Relaxed structures: amorphous Ge25Ga12Se63

A learned potential made each cell by melting and quenching, and DFT then relaxed it at 0 K.

A cell of the glass, with its volume free (12 Ga, 25 Ge and 63 Se atoms), relaxed in r2SCAN+rVV10:
100
Lattice="14.3023 0 0 0 14.3023 0 0 0 14.3023" pbc="T T T"
Se 1.401 9.8 0.541
Se 7.278 12.606 0.615
Ge 1.453 3.816 0.703
Se 11.815 1.66 0.768
Ge 10.019 3.172 1.242
Se 13.79 4.975 1.221
Se 6.931 5.708 1.242
Se 12.653 12.267 1.182
Ge 5.356 3.948 1.254
Se 3.257 5.392 1.306
Ge 2.685 11.677 1.38
Se 10.563 5.409 1.685
Se 1.169 1.894 2.031
Se 4.68 10.431 2.117
Ge 13.249 2.848 2.236
Se 12.598 8.302 2.192
Ge 6.12 12.361 2.63
Se 8.576 2.125 2.734
Ge 12.09 10.539 2.731
Se 9.721 10.617 2.775
Ge 9.432 13.28 2.809
Se 4.807 14.266 2.914
Se 1.446 12.712 3.101
Se 5 3.074 3.43
Ge 3.748 5.063 3.696
Se 1.906 8.301 3.757
Ge 13.906 8.582 4.188
Se 12.282 3.26 4.316
Se 5.119 6.823 4.343
Ga 10.359 1.774 4.432
Ge 3.274 13.369 4.528
Se 7.554 12.651 4.574
Se 10.966 13.791 4.652
Se 13.173 10.784 4.795
Ga 8.803 10.548 5.056
Ge 7.434 4.32 5.282
Se 2.301 4.628 5.514
Se 7.072 8.982 5.536
Se 4.016 11.43 5.587
Ga 1.572 6.991 5.72
Se 2.878 0.99 5.821
Se 9.575 6.049 5.842
Se 13.526 7.116 5.986
Se 8.93 2.413 6.376
Ga 4.503 5.809 6.507
Se 13.679 14.261 6.496
Se 10.434 9.59 6.709
Ge 8.629 7.954 6.957
Se 6.021 4.274 7.345
Ga 10.143 4.235 7.354
Se 3.262 7.75 7.374
Se 12.574 4.032 7.539
Ge 1.447 0.176 7.61
Se 5.755 14.294 7.68
Ga 4.379 12.305 7.797
Se 8.579 12.657 8.136
Ga 13.051 1.604 8.15
Se 5.434 10.29 8.809
Ga 10.221 11.066 8.787
Se 2.338 12.739 8.948
Se 11.063 0.641 9.034
Se 7.542 7.487 8.958
Se 12.54 11.529 9.131
Se 0.865 1.806 9.236
Se 1.378 5.196 9.41
Se 0.654 9.212 9.451
Ge 2.203 7.428 9.57
Se 9.593 4.385 9.745
Se 11.743 7.261 9.695
Ge 7.338 11.43 9.737
Ga 12.006 4.798 9.764
Ge 5.901 0.321 9.953
Ga 9.382 6.777 10.279
Se 7.658 1.799 10.62
Se 9.09 10.162 10.708
Se 4.078 1.582 10.867
Ga 13.512 8.33 11.1
Se 3.837 7.629 11.173
Ge 4.016 10.119 11.164
Ge 10.872 1.21 11.314
Ge 12.337 12.047 11.383
Se 6.234 12.772 11.374
Se 12.935 3.598 11.592
Ge 0.591 4.946 11.638
Se 5.918 5.057 11.787
Ge 5.87 2.69 11.911
Se 0.218 12.65 12.201
Se 10.585 13.277 12.325
Se 9.003 7.183 12.7
Se 5.912 9.555 12.677
Se 12.278 9.841 12.662
Se 2.161 3.537 12.773
Se 0.155 6.947 12.805
Se 9.297 3.473 13.222
Ge 7.684 5.304 13.336
Ge 11.084 5.532 13.506
Se 3.471 12.828 13.803
Ge 13.987 11.106 13.905
Ga 5.402 11.359 14.05
Se 5.645 2.038 14.247

A cell of the glass, with its volume free (12 Ga, 25 Ge and 63 Se atoms), relaxed in r2SCAN+rVV10:
100
Lattice="14.097 0 0 0 14.097 0 0 0 14.097" pbc="T T T"
Ge 10.233 0.728 0.223
Ga 1.634 2.531 0.362
Ge 3.435 5.844 0.53
Se 3.23 8.231 0.476
Se 11.346 2.846 0.612
Se 8.597 5.721 0.668
Ge 12.408 10.711 0.732
Se 6.857 9.099 0.945
Se 6.494 1.148 1.106
Se 10.487 8.816 1.054
Se 1.451 4.832 1.229
Ga 12.232 7.135 1.643
Ge 5.656 13.043 1.716
Ga 7.561 11.471 1.777
Ge 10.054 4.254 1.996
Ge 4.991 8.04 2.031
Se 0.603 1.266 2.136
Ga 8.511 7.724 2.053
Se 13.987 8.77 2.086
Se 5.189 5.691 2.16
Se 9.82 13.857 2.391
Se 3.701 12.685 2.932
Ge 7.989 1.186 2.956
Se 4.11 2.534 3.314
Se 11.458 5.602 3.344
Ge 13.982 3.48 3.377
Ga 2.622 0.663 3.486
Se 8.605 3.368 3.653
Se 4.77 9.154 4.108
Se 12.12 11.571 4.085
Se 8.39 7.173 4.32
Ge 13.433 9.574 4.268
Se 7.961 11.08 4.272
Se 6.578 0.365 4.662
Se 12.482 1.902 4.735
Se 1.525 10.111 4.95
Ge 6.959 8.883 5.013
Ge 10.142 11.415 5.38
Ge 3.764 3.189 5.528
Se 12.457 7.824 5.475
Se 1.7 13.891 5.507
Se 1.404 3.875 5.598
Se 10.279 13.74 5.905
Ga 0.454 1.661 6.046
Se 5.228 4.924 6.17
Ge 8.06 0.293 6.511
Ge 11.504 2.497 6.987
Se 12.435 4.935 7.126
Se 4.199 1.539 7.171
Se 9.885 10.03 7.249
Ge 4.356 8.095 7.255
Se 6.762 8.733 7.324
Ge 1.372 9.832 7.313
Se 8.285 2.429 7.412
Ge 12.035 9.067 7.471
Ga 5.946 3.109 7.641
Se 1.123 7.452 7.587
Se 3.524 10.75 7.75
Se 7.27 12.669 7.964
Se 13.472 10.843 8.116
Se 13.597 1.57 8.292
Se 8.74 5.469 8.577
Ga 13.72 3.874 8.989
Ge 11.067 5.612 9.027
Se 2.044 4.348 9.294
Se 11.898 7.814 9.472
Ge 2.184 6.859 9.608
Se 4.428 7.446 9.671
Ge 8.694 13.126 9.809
Se 5.674 3.467 10.003
Se 10.329 0.854 10.133
Ga 3.891 11.19 10.198
Se 13.915 13.096 10.438
Ge 7.546 4.708 10.548
Se 6.206 10.522 10.573
Se 3.446 13.55 10.551
Se 12.034 4.223 10.67
Se 10.043 11.41 10.665
Se 7.052 0.075 11.324
Se 2.186 9.875 11.256
Ga 11.678 13.107 11.267
Se 9.14 7.711 11.437
Se 0.916 6.788 11.638
Ge 1.788 4.567 11.738
Se 7.041 6.726 11.76
Ge 0.533 11.41 11.949
Ge 8.965 1.294 12.179
Se 0.457 2.734 12.335
Se 8.774 3.621 12.315
Ga 6.827 11.873 12.413
Se 4.053 4.851 12.559
Se 12.858 9.923 12.559
Ge 3.168 13.55 12.875
Ga 10.281 6.965 13.377
Se 12.166 13.756 13.546
Se 12.454 6.097 13.631
Se 3.732 1.572 13.666
Se 8.764 11.654 13.805
Se 4.83 11.946 13.781
Se 1.28 12.552 13.921

A cell of the glass, with its volume free (12 Ga, 25 Ge and 63 Se atoms), relaxed in r2SCAN+rVV10:
100
Lattice="14.0754 0 0 0 14.0754 0 0 0 14.0754" pbc="T T T"
Ge 12.098 5.076 0.214
Se 11.936 12.642 0.3
Se 2.354 6.879 0.353
Ga 6.696 1.199 0.476
Ge 5.357 4.46 1.04
Se 5.494 9.136 1.002
Se 3.383 3.106 1.139
Se 10.401 3.719 1.163
Se 5.177 13.649 1.497
Ge 0.69 5.722 1.614
Se 8.894 7.092 1.559
Se 8.581 10.986 1.639
Se 7.203 3.16 1.699
Se 12.655 6.837 1.675
Ge 1.106 9.644 1.792
Ge 11.248 1.661 1.927
Ge 3.916 7.678 1.975
Ga 13.026 12.883 2.468
Se 9.25 0.725 2.637
Se 1.21 12.087 2.57
Se 5.171 5.887 2.913
Ge 8.848 9.096 2.979
Se 13.022 1.066 3.321
Ga 9.337 12.526 3.372
Se 2.786 9.028 3.521
Ge 5.953 11.7 3.562
Se 1.169 5.046 3.796
Se 5.58 1.972 4.22
Ge 11.014 9.378 4.317
Se 11.523 11.779 4.277
Se 11.492 4.636 4.457
Se 13.199 8.492 4.456
Se 6.963 8.797 4.533
Se 1.969 0.92 4.568
Ga 13.364 6.033 4.986
Se 7.647 12.693 5.011
Se 7.757 5.093 5.085
Ge 1.666 12.604 5.135
Se 4.245 12.406 5.522
Ge 4.081 0.737 5.554
Ge 6.979 2.975 5.846
Se 3.736 5.773 5.819
Ge 9.798 4.348 6.071
Se 9.143 2.02 6.173
Se 10.17 8.589 6.528
Ge 7.683 8.985 6.852
Se 4.015 9.258 7.001
Se 12.385 2.158 7.252
Se 0.005 6.033 7.383
Se 13.845 9.965 7.512
Ge 2.312 5.09 7.586
Ge 4.638 7.078 7.588
Se 1.91 2.8 7.707
Ge 4.115 1.815 7.766
Se 10.656 12.128 7.769
Se 5.957 3.295 7.996
Ge 11.585 10.008 8.105
Se 6.948 10.932 8.145
Se 10.25 5.331 8.177
Se 6.972 7.104 8.16
Ga 12.438 4.352 8.252
Ga 4.71 9.995 9.162
Se 0.508 0.009 9.329
Se 7.639 0.076 9.295
Ga 8.873 12.033 9.346
Ge 9.361 2.113 9.379
Se 3.404 6.155 9.401
Se 4.193 0.187 9.456
Ge 12.91 1.639 9.483
Ga 0.443 10.135 9.809
Se 11.204 8.548 9.939
Se 2.695 11.27 10.029
Se 11.009 0.311 10.386
Se 13.101 3.738 10.494
Ga 2.255 0.961 10.599
Se 13.196 11.749 11.041
Se 4.894 8.556 11.075
Se 2.368 3.244 11.315
Se 0.884 8.259 11.251
Ge 11.428 10.328 11.528
Ga 6.626 13.99 11.488
Se 9.364 11.457 11.582
Se 9.076 3.139 11.732
Ge 2.801 9.535 11.725
Se 5.68 11.895 11.933
Se 8.114 8.412 12.24
Ge 10.043 1.197 12.431
Se 5.806 2.056 12.397
Se 10.89 5.948 12.437
Se 2.36 0.093 13
Ge 3.481 2.188 13.056
Se 5.775 5.563 13.096
Se 8.372 13.844 13.396
Ge 9.973 7.85 13.517
Ga 4.178 12.567 13.64
Se 11.727 9.44 13.73
Se 12.136 0.877 13.83
Se 2.474 10.755 13.781
Ga 6.808 7.497 14.006
Se 0.12 4.053 14.053

A cell of the glass, with its volume free (12 Ga, 25 Ge and 63 Se atoms), relaxed in r2SCAN+rVV10:
100
Lattice="14.2658 0 0 0 14.2658 0 0 0 14.2658" pbc="T T T"
Ge 2.524 3.381 0.247
Se 13.365 14.065 0.291
Se 9.77 5.514 0.449
Se 1.53 11.489 0.399
Ge 5.244 10.937 0.548
Se 7.597 10.566 0.772
Ge 2.204 9.265 0.929
Se 11.891 11.066 1.216
Ge 12.455 2.843 1.348
Se 5.146 13.18 1.311
Ge 11.517 6.724 1.504
Se 9.007 14.08 1.528
Se 3.283 1.683 1.701
Se 2.772 5.274 1.66
Se 4.338 9.288 1.979
Ge 14.108 11.059 2.021
Ge 7.299 12.55 2.058
Se 13.156 5.249 2.466
Se 0.536 8.814 2.574
Se 10.764 8.557 2.812
Se 14.112 1.971 2.901
Ge 3.467 3.556 3.174
Se 7.194 7.368 3.3
Se 10.511 2.353 3.571
Se 5.78 3.816 3.713
Se 0.387 12.69 3.695
Ge 9.499 0.197 3.808
Se 7.229 11.669 4.285
Ge 9.326 7.54 4.395
Se 3.541 6.982 4.49
Ge 5.698 6.002 4.594
Ge 12.674 2.443 4.668
Ge 12.493 4.966 4.791
Se 10.559 12.588 4.778
Ga 12.762 13.378 4.846
Se 7.621 1.149 4.93
Se 10.092 5.314 4.853
Se 2.236 3.16 5.144
Se 12.709 10.05 5.587
Se 2.277 10.246 5.612
Se 14.186 6.549 5.687
Ge 6.473 13.471 5.651
Se 4.1 13.555 5.653
Ga 2.255 5.421 5.807
Se 8.913 9.227 5.997
Se 13.103 0.942 6.38
Se 6.545 6.315 6.83
Se 5.744 10.077 6.92
Ge 0.353 10.606 6.861
Ge 3.868 11.488 6.92
Ga 10.973 9.466 7.164
Se 5.472 2.39 7.31
Se 11.233 7.058 7.587
Se 7.149 13.142 7.935
Ge 6.648 4.306 8.035
Ga 13.589 7.144 8.041
Se 0.098 12.674 8.034
Se 9.102 3.875 8.054
Se 2.794 5.662 8.099
Se 13.569 3.681 8.357
Se 0.433 9.169 8.805
Se 10.42 0.343 8.934
Ge 6.56 0.971 8.899
Ge 1.547 3.962 9.141
Se 3.474 11.798 9.217
Se 2.343 1.738 9.278
Ga 9.859 5.959 9.274
Ga 5.402 10.325 9.313
Se 10.925 10.723 9.262
Se 8.18 7.646 9.484
Ge 8.785 1.924 9.567
Ga 13.287 11.24 9.565
Ge 13.468 5.571 9.874
Se 4.297 8.166 9.981
Se 6.122 4.411 10.339
Ga 6.172 6.766 10.6
Se 7.304 11.025 10.585
Se 13.215 0.987 10.862
Ge 11.909 8.984 10.938
Se 5.569 0.469 11.03
Se 11.3 5.123 11.038
Se 1.089 5.073 11.202
Ge 10.91 0.462 11.264
Ge 3.524 1.654 11.328
Ga 7.957 9.042 11.597
Se 9.325 2.19 11.85
Se 13.572 10.748 11.899
Ga 4.221 8.674 12.382
Se 10.21 12.817 12.409
Se 3.842 3.698 12.538
Se 2.362 0.099 12.702
Se 10.084 9.004 12.712
Se 4.263 11.034 12.698
Ge 0.165 1.008 12.897
Ga 10.877 6.668 12.948
Se 6.438 7.574 12.909
Se 2.258 7.733 13.373
Ga 12.278 12.233 13.43
Se 0.195 3.248 13.827
Se 12.944 7.312 13.953

A cell of the glass, with its volume free (12 Ga, 25 Ge and 63 Se atoms), relaxed in r2SCAN+rVV10:
100
Lattice="14.2639 0 0 0 14.2639 0 0 0 14.2639" pbc="T T T"
Ge 5.447 8.269 0.017
Ge 9.909 1.365 0.188
Se 4.739 10.472 0.354
Se 9.398 6.472 0.49
Se 1.345 4.076 1.148
Se 11.76 2.79 1.219
Ge 14.137 10.564 1.433
Se 0.979 8.456 1.471
Se 10.856 13.456 1.511
Se 5.427 4.309 1.583
Ge 1.172 1.793 1.65
Se 8.773 10.537 1.708
Se 3.3 0.86 1.937
Ge 8.74 8.244 2.029
Se 12.559 5.91 2.141
Ga 6.381 10.424 2.074
Se 1.391 12.226 2.127
Se 6.388 7.853 2.293
Ga 3.245 4.404 2.522
Ge 12.109 1.082 2.729
Se 12.229 10.01 2.747
Ge 13.462 7.981 2.985
Se 8.991 3.699 3.054
Se 3.382 6.817 3.369
Ga 6.536 3.527 3.482
Se 14.246 1.143 3.649
Ga 10.575 5.57 3.669
Se 5.608 11.993 3.669
Se 6.229 1.282 4.063
Se 9.691 7.721 4.119
Se 10.722 0.626 4.621
Se 2.842 3.561 4.824
Ge 9.912 2.808 5.106
Ga 1.963 7.847 5.088
Se 13.901 7.475 5.248
Ga 4.109 5.549 5.306
Se 2.878 10.048 5.262
Se 3.021 13.957 5.304
Ga 4.359 1.681 5.445
Se 6.511 5.233 5.354
Se 9.077 11.521 5.406
Se 11.495 4.467 5.578
Ge 6.724 11.301 5.579
Se 6.546 8.955 6.077
Se 8.475 2.091 6.849
Ge 4.306 9.055 6.823
Se 3.213 6.899 7.148
Ge 6.705 3.659 7.192
Ge 1.72 13.989 7.225
Se 0.013 1.417 7.308
Se 0.682 11.848 7.254
Se 5.981 12.754 7.31
Se 11.742 10.456 7.517
Se 4.858 2.34 7.708
Ge 9.6 11.452 7.706
Ge 12.724 12.94 7.917
Se 2.282 4.224 8.925
Se 7.179 5.183 8.936
Se 9.707 13.41 9.04
Se 4.284 9.765 9.114
Ge 6.128 11.264 9.124
Ge 1.273 2.075 9.22
Se 12.944 5.855 9.17
Se 8.275 10.039 9.191
Se 2.733 0.207 9.349
Se 14.261 9.067 9.55
Se 10.493 3.193 9.739
Ge 1.213 11.328 9.889
Ge 12.068 10.268 10.075
Se 7.206 1.419 10.347
Ge 8.242 3.533 10.283
Ge 0.457 4.805 10.324
Se 13.225 12.58 10.375
Ge 11.268 5.206 10.728
Se 9.728 6.973 10.689
Ga 8.694 12.089 10.798
Se 14.156 2.618 11.058
Se 6.307 12.389 11.163
Ge 3.254 7.464 11.657
Ga 0.15 8.348 11.91
Se 1.085 6.09 12.229
Se 11.143 0.626 12.333
Ge 6.145 2.147 12.357
Se 3.901 2.705 12.387
Se 6.899 8.47 12.422
Ga 8.287 6.59 12.549
Se 2.087 9.573 12.546
Se 7.892 4.08 12.6
Se 9.86 11.247 12.716
Se 3.006 13.091 12.819
Se 12.005 4.528 12.867
Se 12.317 8.593 13.066
Se 13.655 11.536 13.446
Ge 11.39 12.886 13.459
Ga 3.984 0.774 13.898
Se 3.93 6.567 13.891
Se 6.422 0.544 14.007
Se 14.198 0.864 14.121
Ga 11.818 6.562 14.11
Ge 1.144 13.125 14.196

A cell of the glass, with its volume free (12 Ga, 25 Ge and 63 Se atoms), relaxed in r2SCAN+rVV10:
100
Lattice="14.109 0 0 0 14.109 0 0 0 14.109" pbc="T T T"
Ge 7.791 3.38 0.005
Se 13.669 1.605 0.147
Se 0.402 12.364 0.055
Se 14.078 8.745 0.247
Se 3.256 10.23 0.206
Ga 1.636 0.284 0.4
Se 2.579 4.121 0.672
Se 6.377 7.928 0.698
Se 8.24 1.266 0.897
Se 10.351 7.888 0.907
Se 13.178 5.373 1.072
Ge 6.819 10.15 1.544
Ga 1.819 9.033 1.69
Ge 12.356 8.829 1.79
Se 8.042 4.787 1.953
Se 4.941 11.551 2.048
Ge 5.541 5.718 2.176
Ge 13.743 12.118 2.237
Se 3.086 0.469 2.267
Ga 1.079 5.407 2.382
Se 11.661 11.009 2.398
Ge 2.701 2.737 2.686
Ga 8.672 2.501 2.885
Se 2.544 7.174 2.992
Se 9.841 13.424 3.118
Se 11.081 2.993 3.209
Se 1.375 10.848 3.368
Se 6.171 13.125 3.45
Se 13.827 0.057 3.469
Se 8.093 9.852 3.543
Se 4.892 3.278 3.616
Ge 11.606 0.718 3.821
Se 0.869 3.488 3.88
Se 12.943 7.758 3.966
Se 5.76 6.881 4.472
Se 9.618 6.107 4.739
Se 7.632 1.792 4.943
Ge 6.841 11.437 4.897
Ga 14.104 9.724 5.031
Ge 9.079 14.086 5.286
Ge 4.9 4.866 5.493
Ge 10.84 8.172 5.501
Se 2.26 13.109 5.734
Ge 10.427 3.581 5.753
Se 5.222 10.04 5.874
Ga 7.665 6.435 6.136
Se 11.198 0.754 6.177
Se 12.509 10.987 6.163
Se 12.736 4.283 6.316
Se 2.003 9.074 6.305
Se 2.809 5.027 6.511
Se 8.238 12.339 6.61
Ga 3.392 11.284 6.722
Se 6.641 4.434 7.005
Ge 11.919 6.353 7.051
Se 4.835 1.465 7.454
Ge 2.917 0.1 7.727
Se 7.657 8.282 7.732
Ga 3.189 3.128 7.884
Ge 13.726 12.038 8.016
Se 1.29 1.723 8.338
Ge 1.502 8.386 8.527
Se 10.326 5.541 8.722
Se 14.053 6.579 8.668
Se 11.023 9.19 8.8
Se 11.241 12.635 8.795
Se 3.768 7.753 8.876
Se 3.441 12.235 8.99
Ge 9.304 7.605 9.299
Se 11.162 2.387 9.56
Se 7.334 2.088 9.968
Se 0.461 10.005 9.953
Ga 12.878 8.247 10.097
Se 8.091 11.784 10.153
Se 3.636 3.807 10.339
Ge 11.615 0.233 10.439
Ga 10.289 10.984 10.392
Se 6.41 6.04 10.743
Ge 4.043 6.218 10.659
Se 13.814 13.737 10.864
Ge 5.985 3.726 11.025
Ge 9.406 2.304 11.176
Se 5.41 9.665 11.321
Se 0.26 3.919 11.585
Se 8.711 8.071 11.605
Ga 0.552 1.557 11.899
Se 12.352 6.89 11.922
Ge 3.467 12.36 11.902
Ge 6.88 11.339 12.146
Se 10.132 0.311 12.295
Se 11.602 10.688 12.351
Se 2.811 0.855 12.46
Se 9.38 4.237 12.546
Se 5.603 13.297 12.491
Se 2.983 6.843 12.632
Ge 10.801 8.464 12.711
Se 5.571 3.314 13.319
Ga 4.567 8.561 13.273
Ge 0.283 3.838 13.938
Se 8.323 11.061 14.03
